Relaxed structures from a DFT study of CCCC adsorbed on Si-terminated TaSi2(10-12)

They can include metastable forms and reference structures, such as a clean host or a free molecule. Learned potentials proposed many of the starting structures, and made any amorphous part.

A slab (C4Si60Ta27), relaxed in rev-vdW-DF2 with the first 45 atoms held:
91
Lattice="14.3049 0 0 -4.6427 10.6756 0 0 0 22.5" pbc="T T F"
Si 10.787 1.638 6
Si 6.519 2.264 6.038
Si -0.298 5.197 6
Si 9.74 5.822 6.038
Si 2.923 8.755 6
Si -1.344 9.381 6.038
Si 13.721 0.529 6.488
Si 2.636 4.087 6.488
Si 5.857 7.646 6.488
Ta 8.317 0.564 6.88
Si 4.068 1.101 6.86
Ta 11.538 4.123 6.88
Si 7.289 4.66 6.86
Ta 0.454 7.681 6.88
Si 10.509 8.218 6.86
Ta 0.257 3.004 7.31
Ta 3.478 6.563 7.31
Ta 6.698 10.121 7.31
Ta 1.67 0.107 7.74
Ta 4.891 3.665 7.74
Ta 8.112 7.224 7.74
Si 9.069 3.049 7.759
Si -2.015 6.607 7.759
Si 1.205 10.166 7.759
Si 12.182 1.921 8.132
Si 1.098 5.48 8.132
Si 4.319 9.038 8.132
Si 6.761 2.045 8.581
Si 2.493 2.671 8.62
Si 9.981 5.604 8.581
Si 5.714 6.229 8.62
Si -1.103 9.162 8.581
Si 8.935 9.788 8.62
Si 9.695 0.936 9.069
Si -1.389 4.494 9.069
Si 1.831 8.053 9.069
Si 0.042 1.508 9.442
Si 3.263 5.067 9.442
Si 6.483 8.625 9.442
Ta 4.291 0.971 9.461
Ta 7.512 4.53 9.461
Ta 10.733 8.088 9.461
Ta 10.536 3.411 9.891
Ta -0.548 6.97 9.891
Ta 2.672 10.528 9.891
Ta 11.933 0.499 10.308
Si 5.049 3.431 10.315
Ta 0.871 4.093 10.312
Si 8.266 6.998 10.302
Ta 4.094 7.636 10.3
Si -2.807 10.584 10.354
Si 8.173 2.316 10.692
Si 11.399 5.872 10.705
Si 0.319 9.426 10.704
Si 2.727 2.493 11.183
Si 12.765 3.079 11.221
Si 5.947 5.994 11.221
Si 1.692 6.658 11.164
Si 4.897 10.2 11.167
Si 9.123 9.547 11.281
Si 5.596 1.331 11.723
Si 8.902 4.872 11.739
Si -2.185 8.482 11.675
Ta 0.244 1.41 11.993
Ta 3.553 5.032 11.991
Ta 6.676 8.482 11.996
Si 10.372 1.922 12.203
Si -0.682 5.506 12.2
Si 2.494 9.088 12.186
Ta 6.562 3.77 12.385
Ta 9.769 7.286 12.376
Ta 3.146 0.362 12.588
Ta 7.859 0.917 12.829
Ta 11.205 4.433 12.856
Si 4.325 7.484 12.936
Ta 0.027 8.067 12.869
Si 11.87 0.155 13.006
Si 1.335 4.218 12.967
Si 4.2 2.774 13.197
Si 7.371 6.208 13.212
Si -3.675 9.5 13.403
Si 8.89 3.287 13.646
Si 1.989 6.577 13.594
Si -2.235 6.885 13.645
Si 4.922 9.831 13.601
Si 0.943 10.466 13.645
C 0.764 2.743 13.845
C 13.244 0.913 13.939
C 1.371 1.413 13.923
Si -1.163 2.795 13.935
C 0.286 0.421 14.068

A slab (C4Si60Ta27), relaxed in rev-vdW-DF2 with the first 45 atoms held:
91
Lattice="14.3049 0 0 -4.6427 10.6756 0 0 0 22.5" pbc="T T F"
Si 10.787 1.638 6
Si 6.519 2.264 6.038
Si -0.298 5.197 6
Si 9.74 5.822 6.038
Si 2.923 8.755 6
Si -1.344 9.381 6.038
Si 13.721 0.529 6.488
Si 2.636 4.087 6.488
Si 5.857 7.646 6.488
Ta 8.317 0.564 6.88
Si 4.068 1.101 6.86
Ta 11.538 4.123 6.88
Si 7.289 4.66 6.86
Ta 0.454 7.681 6.88
Si 10.509 8.218 6.86
Ta 0.257 3.004 7.31
Ta 3.478 6.563 7.31
Ta 6.698 10.121 7.31
Ta 1.67 0.107 7.74
Ta 4.891 3.665 7.74
Ta 8.112 7.224 7.74
Si 9.069 3.049 7.759
Si -2.015 6.607 7.759
Si 1.205 10.166 7.759
Si 12.182 1.921 8.132
Si 1.098 5.48 8.132
Si 4.319 9.038 8.132
Si 6.761 2.045 8.581
Si 2.493 2.671 8.62
Si 9.981 5.604 8.581
Si 5.714 6.229 8.62
Si -1.103 9.162 8.581
Si 8.935 9.788 8.62
Si 9.695 0.936 9.069
Si -1.389 4.494 9.069
Si 1.831 8.053 9.069
Si 0.042 1.508 9.442
Si 3.263 5.067 9.442
Si 6.483 8.625 9.442
Ta 4.291 0.971 9.461
Ta 7.512 4.53 9.461
Ta 10.733 8.088 9.461
Ta 10.536 3.411 9.891
Ta -0.548 6.97 9.891
Ta 2.672 10.528 9.891
Si 5.047 3.447 10.321
Ta 0.858 4.074 10.301
Si 8.283 6.999 10.335
Ta 4.07 7.624 10.321
Si -2.819 10.55 10.315
Ta 11.956 0.511 10.379
Si 8.172 2.332 10.695
Si 11.429 5.851 10.668
Si 0.321 9.444 10.698
Si 2.675 2.433 11.247
Si 12.766 3.053 11.169
Si 5.926 6.006 11.219
Si 1.67 6.645 11.173
Si 9.198 9.564 11.18
Si 4.902 10.188 11.268
Si 5.635 1.377 11.731
Si 8.879 4.893 11.677
Si -2.182 8.448 11.683
Ta 3.453 4.937 11.979
Ta 6.727 8.474 12.005
Ta 0.246 1.373 12.05
Si 10.338 1.989 12.103
Si -0.706 5.48 12.202
Si 2.52 9.092 12.24
Ta 3.333 0.22 12.386
Ta 6.532 3.81 12.418
Ta 9.811 7.354 12.419
Ta 7.905 0.975 12.836
Ta 11.124 4.476 12.835
Ta 0.038 8.038 12.846
Si 1.1 3.858 12.937
Si 3.952 7.302 13.021
Si 4.124 2.67 13.236
Si -3.604 9.792 13.213
Si 12.37 0.119 13.255
Si 12.854 2.747 13.589
Si 1.7 6.216 13.604
Si 6.904 6.268 13.637
Si -2.191 6.883 13.644
Si 1.008 10.449 13.648
Si 8.863 3.328 13.658
C 8.195 7.745 13.697
Si 5.286 10.505 13.82
C 5.548 7.572 13.897
C 7.534 8.974 14.052
C 6.077 8.857 14.209
